Relaxed structures: Pm-3m NdZn(110) on P42/mnm ZnF2(100)

3 cells of NdZn(110) on 4 of ZnF2(100), with [1-11] along [001]; the film is strained by +4.7% and −1.0% in the plane and −2.0% along its normal. The learned potential PET-MAD placed the film on the substrate, for up to three pairs of terminations. DFT then relaxed up to 6 Å on each side of the interface, with the rest of the substrate held and the rest of the film rigid, and the same atoms of each slab alone.

The strained slab of Pm-3m NdZn(110) alone (15 Nd and 15 Zn atoms), relaxed in r2SCAN+rVV10:
30
Lattice="6.264 0 0 0 9.3659 0 0 0 24" pbc="T T F"
Nd 5.347 0.744 6.959
Nd 1.171 3.866 6.959
Nd 3.259 6.988 6.959
Zn 2.215 0.743 7.064
Zn 4.303 3.865 7.064
Zn 0.127 6.987 7.064
Zn 0.123 2.308 9.384
Zn 2.211 5.43 9.384
Zn 4.299 8.552 9.384
Nd 3.254 2.306 9.488
Nd 5.342 5.428 9.488
Nd 1.166 8.55 9.488
Zn 2.21 0.748 11.985
Nd 5.342 0.748 11.985
Nd 1.166 3.869 11.985
Zn 4.298 3.869 11.985
Zn 0.122 6.992 11.985
Nd 3.254 6.992 11.985
Nd 3.256 2.297 14.538
Nd 5.344 5.419 14.538
Nd 1.168 8.541 14.538
Zn 0.128 2.307 14.786
Zn 2.216 5.429 14.786
Zn 4.304 8.551 14.786
Zn 2.233 0.735 17.063
Zn 4.321 3.857 17.063
Zn 0.145 6.979 17.063
Nd 5.364 0.737 17.289
Nd 1.188 3.859 17.289
Nd 3.276 6.981 17.289
